Relaxed point defects in Mg7TeBr12 (R-3)

Each is one defect in a periodic cell, named by the atoms that it adds and removes. Nearby atoms may have rearranged, and its site needn't be the most stable one. Unless it was free, the lattice is the bulk crystal's, which may come from another functional.

Mg in place of one Te atom (Br36Mg22Te2, charge -4), relaxed in r2SCAN+rVV10:
60
Lattice="0 0 -9.5032 6.996 -12.1174 0 -6.996 -12.1174 0" pbc="T T T"
Mg 0.736 -10.301 -9.456
Mg -2.272 -7.535 -9.41
Mg 1.653 -6.394 -9.415
Br 1.231 -12.424 -8.086
Br 5.136 -10.967 -8.109
Br 1.015 -2.194 -8.135
Br -1.03 -19.68 -7.994
Br 2.695 -18.887 -7.987
Br -3.693 -17.096 -8.022
Te 0.047 -16.115 -7.876
Br -2.465 -13.35 -7.893
Br -5.197 -10.496 -7.948
Br -1.467 -9.606 -7.914
Br 2.092 -8.614 -7.905
Br -0.525 -5.984 -7.911
Br 3.638 -15.344 -7.774
Mg 5.554 -13.555 -7.485
Mg 0.446 -18.479 -6.255
Mg -2.218 -15.36 -6.291
Mg -0.042 -8.082 -6.326
Mg -0.069 -22.813 -6.095
Mg 1.696 -14.622 -6.123
Mg -5.934 -13.474 -5.691
Br 1.03 -20.488 -4.933
Br -1.565 -17.577 -4.756
Br -4.211 -15.199 -4.809
Br 0.482 -10.143 -4.769
Br 4.184 -8.837 -4.758
Br -2.139 -7.55 -4.773
Br 1.444 -6.539 -4.799
Br 2.02 -16.842 -4.698
Br -0.548 -14.046 -4.707
Br 2.843 -13.007 -4.684
Mg 5.549 -12.987 -4.684
Br -3.173 -11.229 -4.563
Br -1.383 -3.969 -4.58
Mg -5.795 -11.497 -3.658
Mg 5.21 -10.672 -3.274
Mg 2.169 -8.68 -3.321
Mg -0.636 -5.879 -3.27
Mg -0.014 -16.135 -3.173
Mg -1.779 -9.698 -3.23
Mg 0.262 -2.086 -2.751
Br 2.863 -10.626 -1.691
Br 0.966 -4.408 -1.666
Br -0.064 -21.887 -1.625
Br 0.504 -18.221 -1.614
Br -2.027 -15.502 -1.561
Br 1.603 -14.703 -1.576
Te 0.033 -8.053 -1.587
Br -4.753 -12.721 -1.514
Br -0.803 -11.759 -1.539
Br -3.574 -9.012 -1.531
Br 3.674 -6.966 -1.535
Br -2.689 -5.368 -1.427
Br 5.471 -13.568 -0.822
Mg -1.633 -17.758 -0.061
Mg 2.218 -16.814 -0.074
Mg -0.536 -13.852 -0.016
Mg -6.662 -11.79 -0.02

Mg in place of one Te atom (Br36Mg22Te2, charge +3, atomic moments summing to 0.2 μB), relaxed in r2SCAN+rVV10:
60
Lattice="0 0 -9.5032 6.996 -12.1174 0 -6.996 -12.1174 0" pbc="T T T"
Mg 0.023 -24.171 -9.445
Mg -0.743 -13.652 -9.401
Mg 0.563 -10.225 -9.423
Mg 1.681 -6.455 -9.407
Mg -2.166 -7.526 -9.308
Br 2.69 -18.828 -8.105
Br -3.654 -17.089 -8.062
Te -0.015 -16.101 -8.045
Br 3.668 -15.12 -7.952
Br 1.051 -12.392 -8.005
Br 2.1 -8.67 -7.952
Br -0.992 -19.887 -7.868
Br -5.414 -10.57 -7.871
Br -1.56 -9.592 -7.894
Br -0.497 -5.939 -7.943
Br 0.523 -2.028 -7.864
Br -2.775 -13.379 -7.787
Br 4.98 -11.492 -7.841
Mg 5.329 -13.781 -6.563
Mg -0.496 -22.026 -6.351
Mg 0.543 -18.416 -6.351
Mg 1.63 -14.47 -6.393
Mg 0.038 -8.059 -6.392
Mg -2.202 -15.498 -6.29
Mg -4.863 -12.589 -6.348
Br -4.413 -14.88 -4.936
Br -2.036 -7.359 -4.857
Br 1.039 -20.519 -4.839
Br -1.532 -17.596 -4.822
Br 2.151 -16.688 -4.828
Br -0.464 -14.017 -4.806
Br 3.39 -13.091 -4.813
Br 0.483 -10.154 -4.792
Br 1.682 -6.569 -4.849
Br 4.38 -9.465 -4.706
Br -1.109 -3.602 -4.74
Br -3.363 -11.195 -4.635
Mg -0.394 -5.82 -3.455
Mg -1.667 -9.546 -3.361
Mg 0.029 -16.131 -3.302
Mg 2.197 -8.701 -3.329
Mg 3.915 -15.127 -3.146
Mg -5.303 -10.362 -3.108
Mg 4.813 -11.26 -2.936
Mg -4.4 -14.813 -2.429
Br 1.695 -14.656 -1.755
Br 0.455 -18.204 -1.708
Br 5.414 -13.439 -1.722
Br 2.674 -10.708 -1.684
Br -3.665 -8.908 -1.735
Br -2.697 -5.143 -1.673
Br -0.403 -22.077 -1.585
Br -2.047 -15.387 -1.644
Te -0.031 -7.973 -1.627
Br 3.678 -7.007 -1.602
Br 0.914 -4.311 -1.582
Br -4.852 -12.536 -1.505
Br -0.943 -11.716 -1.531
Mg 2.178 -16.819 -0.192
Mg -1.644 -17.936 -0.07

Mg in place of one Te atom (Br36Mg22Te2, charge +1, atomic moments summing to 0.3 μB), loosely relaxed in r2SCAN+rVV10:
60
Lattice="0 0 -9.5032 6.996 -12.1174 0 -6.996 -12.1174 0" pbc="T T T"
Mg -1.634 -18.044 -9.465
Mg 6.877 -12.04 -9.43
Mg 0.459 -10.253 -9.402
Mg -2.253 -7.377 -9.414
Mg 1.638 -6.504 -9.388
Br 2.614 -18.868 -8.104
Br -3.696 -17.121 -8.051
Br 0.442 -2.155 -8.111
Te -0.014 -16.115 -8.005
Br 3.664 -15.193 -7.986
Br 1.027 -12.39 -8.007
Br -1.673 -9.52 -7.94
Br 2.015 -8.698 -7.919
Br -0.528 -5.94 -7.918
Br -1.043 -19.871 -7.807
Br -2.777 -13.414 -7.803
Br 4.935 -11.49 -7.759
Br -5.507 -10.701 -7.79
Mg 5.325 -13.841 -6.598
Mg -4.986 -12.834 -6.434
Mg -0.085 -8.063 -6.385
Mg 0.493 -18.419 -6.325
Mg -2.135 -15.478 -6.302
Mg 1.738 -14.553 -6.268
Mg -0.463 -22.647 -5.837
Br -4.338 -15.056 -4.93
Br 3.41 -13.104 -4.922
Br 0.921 -20.564 -4.846
Br -1.575 -17.586 -4.785
Br 2.094 -16.836 -4.85
Br -0.442 -14.026 -4.783
Br 0.35 -10.188 -4.82
Br -2.164 -7.394 -4.839
Br 1.491 -6.575 -4.802
Br -3.517 -11.189 -4.661
Br 4.239 -9.248 -4.696
Br -0.946 -3.488 -4.674
Mg -0.135 -0.942 -3.931
Mg -1.791 -9.626 -3.364
Mg 2.073 -8.737 -3.35
Mg -0.648 -5.778 -3.382
Mg 0.098 -16.164 -3.301
Mg -5.511 -10.277 -3.118
Mg 4.879 -10.956 -2.889
Mg -4.328 -15.053 -2.423
Br -5.101 -12.713 -1.787
Br 0.429 -18.239 -1.679
Br 1.564 -14.653 -1.69
Br 5.334 -13.281 -1.715
Br 2.603 -10.725 -1.712
Br -3.737 -9.055 -1.688
Br -2.036 -15.47 -1.616
Te -0.085 -8.032 -1.643
Br 3.633 -7.019 -1.564
Br -2.725 -5.326 -1.585
Br -1.065 -11.747 -1.503
Br 0.863 -4.374 -1.547
Br -0.412 -21.895 -1.318
Mg 2.172 -16.798 -0.22
Mg -0.462 -13.791 -0.079

Mg in place of one Te atom (Br36Mg22Te2, charge -1, atomic moments summing to 0.3 μB), relaxed in r2SCAN+rVV10:
60
Lattice="0 0 -9.5032 6.996 -12.1174 0 -6.996 -12.1174 0" pbc="T T T"
Mg -2.278 -7.53 -9.493
Mg -6.901 -12.155 -9.383
Mg 0.517 -10.349 -9.424
Mg 1.693 -6.492 -9.447
Br 2.683 -18.955 -8.056
Br 1.121 -12.491 -8.111
Br -3.677 -17.195 -8.02
Br 4.876 -11.514 -8.035
Br -1.641 -9.624 -7.98
Br 2.014 -8.739 -7.978
Br -0.534 -6.015 -8.004
Br 0.471 -2.254 -7.956
Te 0.069 -16.206 -7.922
Br 3.73 -15.312 -7.92
Br -2.569 -13.445 -7.883
Br -0.944 -19.903 -7.811
Br -5.558 -10.883 -7.442
Mg 5.304 -13.738 -6.64
Mg -0.119 -8.083 -6.429
Mg -2.091 -15.371 -6.271
Mg 0.533 -18.48 -6.194
Mg 1.775 -14.662 -6.23
Mg -0.789 -22.234 -6.076
Mg -5.604 -12.969 -5.788
Br 4.067 -8.679 -4.988
Br -4.221 -15.021 -4.864
Br 3.341 -13.114 -4.95
Br 0.382 -10.236 -4.912
Br 1.378 -6.546 -4.858
Br -1.536 -17.525 -4.751
Br -0.358 -14.015 -4.756
Br -2.172 -7.494 -4.828
Br 0.903 -20.57 -4.699
Br 2.118 -16.867 -4.739
Br -3.325 -11.288 -4.607
Br -1.006 -3.67 -4.636
Mg 6.064 -12.391 -4.118
Mg 2.008 -8.766 -3.485
Mg -1.742 -9.712 -3.349
Mg -0.652 -5.821 -3.329
Mg 0.053 -16.135 -3.171
Mg -5.412 -10.862 -3.079
Mg 5.197 -9.929 -3.056
Mg 0.926 -2.21 -2.996
Br 2.922 -10.668 -1.961
Br 5.666 -13.494 -1.702
Br -3.655 -9.106 -1.704
Te 0.003 -8.113 -1.654
Br 1.036 -4.452 -1.679
Br 0.493 -18.284 -1.629
Br -2.022 -15.55 -1.601
Br 1.634 -14.715 -1.609
Br -0.848 -11.799 -1.611
Br -2.701 -5.405 -1.561
Br 3.769 -7.112 -1.541
Br -4.725 -12.755 -1.305
Br -0.082 -21.933 -1.158
Mg 2.216 -16.859 -0.162
Mg -1.632 -17.831 -0.06
Mg -0.603 -13.915 -0.057

Mg in place of one Te atom (Br36Mg22Te2, charge -3, atomic moments summing to 0.4 μB), relaxed in r2SCAN+rVV10:
60
Lattice="0 0 -9.5032 6.996 -12.1174 0 -6.996 -12.1174 0" pbc="T T T"
Mg 0.68 -10.308 -9.493
Mg -2.247 -7.505 -9.457
Mg -6.871 -12.126 -9.43
Mg 1.707 -6.46 -9.439
Br 4.885 -11.294 -8.195
Br -3.686 -17.095 -8.077
Br 1.133 -12.44 -8.119
Br -1.024 -19.759 -7.957
Br 2.713 -18.873 -8.021
Br -1.524 -9.598 -7.96
Br -0.501 -5.997 -7.962
Br 0.448 -2.295 -8.046
Te 0.07 -16.147 -7.938
Br 3.71 -15.23 -7.877
Br -2.524 -13.409 -7.905
Br 2.08 -8.67 -7.945
Br -5.43 -10.951 -7.585
Mg 5.238 -13.416 -6.777
Mg -0.064 -8.078 -6.384
Mg 0.469 -18.487 -6.275
Mg -2.144 -15.365 -6.303
Mg 1.721 -14.649 -6.213
Mg -0.499 -22.733 -5.846
Mg -5.929 -13.127 -5.787
Br -4.266 -15.052 -4.955
Br 0.948 -20.509 -4.879
Br 3.089 -13.008 -4.948
Br 4.174 -8.818 -4.866
Br 1.447 -6.535 -4.855
Br -1.565 -17.533 -4.782
Br 2.072 -16.841 -4.751
Br 0.436 -10.169 -4.834
Br -2.136 -7.49 -4.805
Br -0.455 -14.021 -4.749
Br -1.204 -3.801 -4.621
Br -3.235 -11.242 -4.53
Mg 5.851 -12.806 -4.083
Mg -5.688 -11.254 -3.393
Mg 2.115 -8.704 -3.422
Mg -1.78 -9.667 -3.261
Mg -0.623 -5.814 -3.319
Mg 0.034 -16.132 -3.2
Mg 5.246 -10.305 -3.029
Mg 0.955 -2.151 -2.889
Br 2.818 -10.656 -1.809
Br 0.533 -18.238 -1.651
Br 1.092 -4.457 -1.702
Br -2.013 -15.535 -1.618
Br 1.623 -14.681 -1.631
Br -0.837 -11.756 -1.583
Br -3.589 -8.992 -1.565
Te 0.041 -8.052 -1.643
Br 3.751 -7.071 -1.556
Br -2.652 -5.337 -1.485
Br 5.576 -13.68 -1.449
Br -4.663 -12.716 -1.279
Br -0.001 -21.918 -1.249
Mg -1.606 -17.82 -0.074
Mg 2.246 -16.798 -0.14
Mg -0.586 -13.867 -0.062

Br in place of one Te atom (Br73Mg42Te5, charge +1), relaxed in r2SCAN+rVV10:
120
Lattice="6.996 -12.1174 0 -6.996 -12.1174 0 0 0 -19.0063" pbc="T T T"
Mg 0.532 -10.322 -18.873
Mg -2.209 -7.416 -18.872
Mg 1.678 -6.496 -18.873
Br 2.662 -18.898 -17.506
Br -3.706 -17.089 -17.507
Br 1.043 -12.481 -17.506
Te -0.001 -16.156 -17.436
Br 4.954 -11.512 -17.358
Br -5.453 -10.652 -17.357
Br -1.6 -9.542 -17.389
Br 2.069 -8.732 -17.389
Br -0.468 -5.959 -17.39
Br 0.496 -2.069 -17.357
Br -1.038 -19.813 -17.327
Br 3.687 -15.228 -17.326
Br -2.65 -13.429 -17.328
Mg -0.603 -21.933 -15.989
Mg 5.303 -13.789 -15.99
Mg -4.702 -12.746 -15.99
Mg 0 -8.078 -15.851
Mg 0.52 -18.392 -15.721
Mg -2.197 -15.489 -15.72
Mg 1.676 -14.588 -15.721
Br 0.935 -20.615 -14.322
Br -4.329 -14.737 -14.321
Br 3.392 -13.116 -14.322
Br 6.995 -12.116 -14.255
Br 0.449 -10.195 -14.275
Br -2.059 -7.409 -14.275
Br 1.608 -6.63 -14.275
Br -1.609 -17.604 -14.235
Br 2.058 -16.825 -14.235
Br -0.451 -14.039 -14.236
Br -3.393 -11.117 -14.189
Br 4.328 -9.497 -14.19
Br -0.936 -3.618 -14.189
Mg -1.677 -9.646 -12.79
Mg 2.196 -8.745 -12.79
Mg -0.521 -5.842 -12.79
Mg -0.001 -16.156 -12.659
Mg 4.703 -11.487 -12.522
Mg -5.304 -10.445 -12.521
Mg 0.602 -2.301 -12.52
Br -0.497 -22.164 -11.153
Br 5.452 -13.582 -11.153
Br -4.955 -12.722 -11.153
Br 2.65 -10.805 -11.184
Br -3.687 -9.006 -11.184
Br 1.038 -4.421 -11.184
Br 0.467 -18.275 -11.121
Br -2.069 -15.502 -11.121
Br 1.6 -14.692 -11.121
Te 0 -8.078 -11.074
Br -1.044 -11.753 -11.004
Br 3.705 -7.145 -11.004
Br -2.662 -5.337 -11.005
Mg -1.679 -17.738 -9.638
Mg 2.209 -16.818 -9.638
Mg -0.532 -13.912 -9.638
Mg 0 0 -9.486
Mg 0.464 -10.321 -9.34
Mg -2.175 -7.358 -9.339
Mg 1.71 -6.554 -9.339
Br 2.689 -18.86 -8.027
Br -3.688 -17.131 -8.027
Br 0.997 -12.476 -8.027
Br 4.929 -11.461 -7.968
Br -5.396 -10.656 -7.968
Br 0.465 -2.117 -7.967
Te 0 -16.156 -7.927
Br -1.625 -9.516 -7.88
Br 2.058 -8.767 -7.88
Br -0.433 -5.951 -7.88
Br -1.004 -19.844 -7.842
Br 3.696 -15.183 -7.842
Br -2.693 -13.444 -7.843
Mg -0.526 -21.988 -6.468
Mg 5.313 -13.696 -6.468
Mg -4.788 -12.785 -6.468
Mg 0 -8.078 -6.313
Mg 0.515 -18.4 -6.204
Mg -2.2 -15.48 -6.204
Mg 1.685 -14.589 -6.204
Br 1.015 -20.558 -4.854
Br -4.319 -14.835 -4.854
Br 3.303 -13.074 -4.855
Br 0.46 -10.201 -4.769
Br -2.069 -7.415 -4.769
Br 1.608 -6.618 -4.77
Te 0 0 -4.752
Br -1.608 -17.616 -4.735
Br 2.068 -16.82 -4.735
Br -0.46 -14.033 -4.735
Br 4.319 -9.4 -4.65
Br -3.304 -11.16 -4.649
Br -1.016 -3.676 -4.649
Mg -1.686 -9.646 -3.3
Mg 2.2 -8.754 -3.3
Mg -0.516 -5.835 -3.3
Mg 0 -16.157 -3.191
Mg 4.787 -11.449 -3.036
Mg -5.313 -10.539 -3.036
Mg 0.526 -2.246 -3.036
Br 2.693 -10.79 -1.661
Br -3.696 -9.052 -1.662
Br 1.003 -4.391 -1.662
Br 0.432 -18.284 -1.624
Br -2.058 -15.468 -1.624
Br 1.625 -14.719 -1.625
Te 0 -8.078 -1.577
Br -0.465 -22.117 -1.537
Br 5.395 -13.579 -1.536
Br -4.93 -12.773 -1.536
Br -0.998 -11.758 -1.477
Br 3.687 -7.103 -1.477
Br -2.69 -5.374 -1.477
Mg -1.711 -17.68 -0.165
Mg 2.174 -16.877 -0.165
Mg -0.464 -13.913 -0.165
Mg 0 0.001 -0.018

One interstitial Mg atom (Br72Mg43Te6, charge +2), relaxed in r2SCAN+rVV10:
121
Lattice="6.996 -12.1174 0 -6.996 -12.1174 0 0 0 -19.0063" pbc="T T T"
Mg 1.691 -6.542 -18.976
Mg 0.517 -10.347 -18.91
Br 2.706 -18.841 -17.505
Te -0.019 -16.167 -17.453
Br 0.986 -12.483 -17.514
Br 4.934 -11.39 -17.52
Br -5.444 -10.634 -17.504
Br -3.859 -17.077 -17.418
Br -1.64 -9.514 -17.421
Br 2.019 -8.712 -17.395
Br -0.429 -5.898 -17.37
Br 0.453 -2.17 -17.381
Br -1.058 -19.793 -17.326
Br 3.704 -15.171 -17.326
Br -2.726 -13.452 -17.304
Mg -0.545 -21.955 -15.967
Mg 5.188 -13.509 -16.041
Mg -4.736 -12.614 -15.961
Mg 1.085 -4.34 -15.877
Mg -0.055 -8.145 -15.841
Mg 0.52 -18.388 -15.696
Mg -2.056 -15.394 -15.669
Mg 1.681 -14.582 -15.716
Br 1.008 -20.565 -14.37
Br -4.348 -14.928 -14.373
Br 3.287 -13.072 -14.336
Br 0.493 -10.166 -14.262
Br -2.082 -7.441 -14.283
Br 1.54 -6.529 -14.312
Br -0.961 -3.746 -14.253
Te -0.004 -0.037 -14.279
Br -1.608 -17.573 -14.24
Br 2.063 -16.797 -14.238
Br -0.433 -13.994 -14.2
Br -3.311 -11.199 -14.153
Br 4.291 -9.387 -14.172
Mg -1.672 -9.683 -12.76
Mg 2.248 -8.809 -12.692
Mg -0.667 -5.874 -12.666
Mg 0.009 -16.157 -12.628
Mg 4.791 -11.417 -12.526
Mg -5.335 -10.53 -12.518
Mg 0.449 -2.182 -12.412
Br -3.696 -9.044 -11.197
Br 0.969 -4.388 -11.224
Br -0.479 -22.121 -11.072
Br 0.45 -18.283 -11.118
Br -2.079 -15.497 -11.124
Br 1.594 -14.704 -11.096
Br 5.338 -13.58 -11.073
Br -4.939 -12.766 -11.064
Br 2.687 -10.847 -11.148
Te 0.018 -8.09 -11.083
Br -1.015 -11.757 -11.002
Br 3.66 -7.1 -11.035
Br -2.709 -5.366 -11.008
Mg -1.696 -17.742 -9.63
Mg 2.165 -16.832 -9.605
Mg -0.548 -13.918 -9.616
Mg 6.971 -12.116 -9.476
Mg 0.499 -10.346 -9.332
Mg -2.214 -7.416 -9.339
Mg 1.685 -6.537 -9.325
Br 2.66 -18.894 -8.033
Br -3.716 -17.116 -8.037
Br 0.994 -12.494 -8.005
Br 4.898 -11.47 -7.964
Br -5.41 -10.672 -7.959
Br 0.435 -2.141 -7.977
Te -0.034 -16.163 -7.916
Br -1.62 -9.55 -7.9
Br 2.061 -8.761 -7.891
Br -0.477 -5.967 -7.898
Br -1.044 -19.846 -7.846
Br 3.672 -15.22 -7.84
Br -2.696 -13.453 -7.832
Mg -0.542 -22.002 -6.5
Mg 5.281 -13.711 -6.5
Mg -4.819 -12.823 -6.499
Mg -0.012 -8.09 -6.345
Mg 0.491 -18.415 -6.217
Mg -2.223 -15.491 -6.189
Mg 1.665 -14.6 -6.21
Br 1.005 -20.577 -4.883
Br -4.345 -14.855 -4.851
Br 3.285 -13.095 -4.853
Br 2.063 -16.833 -4.755
Te 6.959 -12.15 -4.784
Br 0.442 -10.228 -4.797
Br -2.076 -7.441 -4.786
Br 1.596 -6.643 -4.773
Br -1.615 -17.634 -4.721
Br -0.479 -14.048 -4.723
Br -3.314 -11.192 -4.686
Br 4.286 -9.403 -4.686
Br -1.042 -3.694 -4.648
Mg -1.693 -9.681 -3.366
Mg 2.165 -8.798 -3.354
Mg -0.519 -5.846 -3.335
Mg 0.01 -16.168 -3.217
Mg 4.742 -11.465 -3.101
Mg -5.355 -10.566 -3.146
Mg 0.516 -2.265 -3.067
Br -0.49 -22.065 -1.652
Br 0.559 -18.303 -1.666
Br 2.666 -10.784 -1.679
Br -3.738 -9.087 -1.734
Br 1.012 -4.414 -1.67
Br -2.054 -15.555 -1.587
Br 1.626 -14.705 -1.64
Br -4.963 -12.772 -1.564
Te -0.029 -8.087 -1.578
Br 5.398 -13.563 -1.546
Br -1.049 -11.769 -1.49
Br 3.727 -7.113 -1.457
Br -2.658 -5.376 -1.474
Mg -1.528 -17.808 -0.238
Mg 2.228 -16.815 -0.164
Mg -0.469 -13.922 -0.202
Mg -0.028 -24.112 -0.148
Mg -2.415 -7.575 -0.054

One Mg vacancy (Br72Mg41Te6, charge -2), relaxed in r2SCAN+rVV10:
119
Lattice="6.996 -12.1174 0 -6.996 -12.1174 0 0 0 -19.0063" pbc="T T T"
Mg -1.59 -17.923 -18.969
Mg 0.004 -24.125 -18.86
Mg 0.535 -10.338 -18.842
Mg -2.193 -7.403 -18.849
Mg 1.721 -6.529 -18.844
Br 4.843 -11.476 -17.588
Br 2.716 -18.888 -17.521
Br -3.698 -17.11 -17.522
Br 1.007 -12.483 -17.508
Br -5.247 -10.709 -17.506
Br 0.434 -2.129 -17.453
Br -1.019 -19.857 -17.392
Te 0.03 -16.173 -17.365
Br -1.576 -9.535 -17.386
Br 2.079 -8.745 -17.382
Br -0.437 -5.966 -17.396
Br 3.724 -15.247 -17.28
Br -2.652 -13.465 -17.32
Mg 5.263 -13.449 -16.077
Mg -4.854 -12.734 -16.014
Mg 0.019 -8.077 -15.818
Mg 0.402 -18.596 -15.693
Mg -2.201 -15.487 -15.694
Mg 1.722 -14.646 -15.655
Br -4.304 -14.813 -14.38
Br 3.262 -13.056 -14.352
Te 6.978 -12.093 -14.28
Br 0.438 -10.199 -14.256
Br -2.042 -7.399 -14.271
Br 1.612 -6.614 -14.27
Br 1.194 -20.413 -14.151
Br -1.636 -17.614 -14.199
Br 2.035 -16.838 -14.207
Br -0.458 -14.044 -14.203
Br -3.262 -11.166 -14.117
Br 4.266 -9.332 -14.087
Br -1.05 -3.7 -14.124
Mg -1.718 -9.611 -12.806
Mg 2.215 -8.793 -12.799
Mg -0.475 -5.794 -12.819
Mg 0.002 -16.173 -12.685
Mg -5.394 -10.408 -12.701
Mg 4.834 -11.35 -12.605
Mg 0.464 -2.148 -12.61
Br 1.015 -4.344 -11.165
Br 0.444 -18.255 -11.062
Br -2.054 -15.472 -11.089
Br 1.605 -14.7 -11.092
Br -4.95 -12.725 -11.077
Br 2.681 -10.81 -11.109
Br -3.667 -9.079 -11.101
Te 0.015 -8.057 -11.085
Br -0.464 -22.068 -11.03
Br 5.353 -13.513 -11.046
Br -0.985 -11.753 -10.961
Br -2.694 -5.363 -10.966
Br 3.692 -7.069 -10.944
Mg 0.01 -24.205 -9.555
Mg -1.698 -17.69 -9.614
Mg 2.203 -16.833 -9.627
Mg -0.493 -13.896 -9.63
Mg 0.588 -10.311 -9.393
Mg -2.235 -7.445 -9.406
Mg 1.663 -6.426 -9.395
Br 2.692 -18.856 -7.973
Br -3.697 -17.09 -7.97
Br 1.018 -12.463 -7.972
Te 0.008 -16.137 -7.891
Br 4.947 -11.434 -7.929
Br -5.384 -10.649 -7.932
Br -1.566 -9.532 -7.885
Br 2.072 -8.691 -7.885
Br -0.479 -5.958 -7.893
Br 0.458 -2.097 -7.949
Br -1.014 -19.814 -7.794
Br 3.697 -15.181 -7.809
Br -2.666 -13.424 -7.803
Mg -0.496 -21.976 -6.457
Mg 5.319 -13.664 -6.468
Mg -4.796 -12.79 -6.472
Mg 0.01 -8.062 -6.334
Mg 0.533 -18.392 -6.18
Mg -2.19 -15.464 -6.171
Mg 1.694 -14.568 -6.176
Br 1.033 -20.539 -4.839
Br -4.305 -14.827 -4.84
Br 3.313 -13.071 -4.839
Te -6.983 -12.107 -4.755
Br 0.482 -10.175 -4.767
Br -2.047 -7.419 -4.762
Br 1.601 -6.609 -4.764
Br -1.583 -17.601 -4.705
Br 2.07 -16.797 -4.706
Br -0.448 -14.037 -4.687
Br -3.285 -11.147 -4.656
Br 4.324 -9.399 -4.654
Br -0.992 -3.681 -4.665
Mg -1.658 -9.671 -3.272
Mg 2.236 -8.722 -3.266
Mg -0.529 -5.823 -3.266
Mg 0.009 -16.158 -3.093
Mg 4.84 -11.415 -2.976
Mg -5.279 -10.595 -2.981
Mg 0.497 -2.23 -2.993
Br 2.674 -10.795 -1.702
Br -3.668 -9.028 -1.697
Br 1.025 -4.403 -1.683
Br -0.42 -22.084 -1.579
Br 0.524 -18.265 -1.594
Br -2.036 -15.554 -1.554
Br 1.609 -14.694 -1.566
Br 5.412 -13.564 -1.579
Br -4.929 -12.803 -1.566
Te 0.01 -8.079 -1.569
Br -0.996 -11.768 -1.483
Br 3.694 -7.096 -1.518
Br -2.663 -5.355 -1.49
Mg 2.239 -16.807 -0.057
Mg -0.559 -13.942 -0.06
